Relaxed structures: BaAgSi

Films of BaAgSi with (001) faces were cut to different thicknesses. Each has the bulk's composition, and bare surfaces. Indices refer to the conventional cell of the ordered crystal (P213). The in-plane lattice was held at the bulk's, and all atoms relaxed.

BaAgSi (P213), relaxed in PBEsol (GPAW):
{"group": "P2_13", "cell": {"a": 6.829}, "sites": [["Ag", "4a", 0.0981, 0.5981, 0.9019], ["Ba", "4a", 0.1092, 0.1092, 0.1092], ["Si", "4a", 0.1719, 0.3281, 0.6719]]}

The (001) surface of BaAgSi (P213), 6.8 Å film, relaxed in r2SCAN (VASP):
12
Lattice="6.9046 0 0 0 6.9046 0 0 0 18.7537" pbc="T T F"
Si 2.106 5.864 6.477
Ba 0.834 2.662 6.83
Ag 3.86 4.363 7.288
Ag 0.567 6.075 8.31
Ba 4.324 0.767 8.356
Si 5.712 4.434 8.917
Si 1.193 0.982 9.837
Ag 6.337 2.623 10.444
Ba 2.58 4.22 10.397
Ag 3.044 0.911 11.466
Ba 6.071 6.115 11.924
Si 4.798 2.411 12.277

The (001) surface of BaAgSi (P213), 6.8 Å film, relaxed in PBEsol (GPAW):
12
Lattice="6.8288 0 0 0 6.8288 0 0 0 18.7537" pbc="T T F"
Si 2.101 5.764 6.492
Ba 0.806 2.645 6.879
Ag 3.835 4.265 7.295
Ag 0.576 6.04 8.311
Ba 4.256 0.759 8.36
Si 5.657 4.428 8.921
Si 1.172 1.013 9.832
Ag 6.252 2.626 10.443
Ba 2.572 4.173 10.393
Ag 2.994 0.851 11.459
Ba 6.023 6.06 11.875
Si 4.727 2.349 12.261

The (001) surface of BaAgSi (P213), 10.2 Å film, relaxed in r2SCAN (VASP):
18
Lattice="6.9046 0 0 0 6.9046 0 0 0 22.1611" pbc="T T F"
Si 2.225 5.647 6.583
Ba 0.779 2.66 6.751
Ag 4.034 4.193 7.211
Ag 0.656 6.193 8.336
Ba 4.25 0.771 8.386
Si 5.813 4.526 8.819
Si 1.2 1.192 9.813
Ba 2.665 4.206 10.338
Ag 6.24 2.721 10.471
Ag 2.788 0.731 11.69
Ba 6.117 6.151 11.823
Si 4.653 2.26 12.348
Si 2.361 5.831 13.342
Ba 0.797 2.682 13.775
Ag 4.109 4.164 13.825
Ag 0.581 6.163 14.95
Ba 4.231 0.792 15.41
Si 5.677 4.71 15.578

The (001) surface of BaAgSi (P213), 10.2 Å film, relaxed in PBEsol (GPAW):
18
Lattice="6.8288 0 0 0 6.8288 0 0 0 22.1611" pbc="T T F"
Si 2.207 5.59 6.604
Ba 0.767 2.632 6.822
Ag 3.977 4.109 7.247
Ag 0.648 6.122 8.349
Ba 4.205 0.747 8.404
Si 5.741 4.479 8.85
Si 1.193 1.172 9.822
Ba 2.637 4.158 10.356
Ag 6.181 2.69 10.481
Ag 2.767 0.725 11.68
Ba 6.052 6.085 11.805
Si 4.608 2.242 12.339
Si 2.327 5.764 13.311
Ba 0.79 2.667 13.757
Ag 4.062 4.121 13.812
Ag 0.563 6.134 14.915
Ba 4.182 0.782 15.339
Si 5.621 4.653 15.558

The (001) surface of BaAgSi (P213), 13.6 Å film, relaxed in r2SCAN (VASP):
24
Lattice="6.9046 0 0 0 6.9046 0 0 0 25.5685" pbc="T T F"
Si 2.235 5.688 6.555
Ba 0.799 2.691 6.738
Ag 4.042 4.226 7.185
Ag 0.676 6.208 8.323
Ba 4.26 0.795 8.379
Si 5.818 4.553 8.804
Si 1.21 1.203 9.805
Ba 2.683 4.203 10.305
Ag 6.257 2.738 10.43
Ag 2.772 0.693 11.727
Ba 6.139 6.146 11.793
Si 4.639 2.283 12.247
Si 2.266 5.736 13.321
Ba 0.766 2.693 13.776
Ag 4.133 4.145 13.841
Ag 0.647 6.19 15.138
Ba 4.222 0.751 15.264
Si 5.694 4.655 15.764
Si 1.087 1.1 16.764
Ag 6.228 2.756 17.245
Ba 2.645 4.247 17.19
Ag 2.863 0.774 18.384
Ba 6.106 6.143 18.831
Si 4.67 2.236 19.014

The (001) surface of BaAgSi (P213), 13.6 Å film, relaxed in PBEsol (GPAW):
24
Lattice="6.8288 0 0 0 6.8288 0 0 0 25.5685" pbc="T T F"
Si 2.218 5.625 6.594
Ba 0.778 2.664 6.824
Ag 3.99 4.136 7.222
Ag 0.662 6.146 8.346
Ba 4.208 0.775 8.408
Si 5.738 4.515 8.846
Si 1.196 1.19 9.831
Ba 2.656 4.16 10.332
Ag 6.188 2.715 10.455
Ag 2.745 0.691 11.724
Ba 6.072 6.089 11.796
Si 4.584 2.266 12.26
Si 2.245 5.681 13.309
Ba 0.757 2.674 13.772
Ag 4.083 4.105 13.845
Ag 0.641 6.13 15.113
Ba 4.173 0.745 15.236
Si 5.633 4.605 15.738
Si 1.091 1.101 16.723
Ag 6.167 2.731 17.222
Ba 2.621 4.189 17.161
Ag 2.839 0.722 18.346
Ba 6.05 6.079 18.744
Si 4.611 2.211 18.975
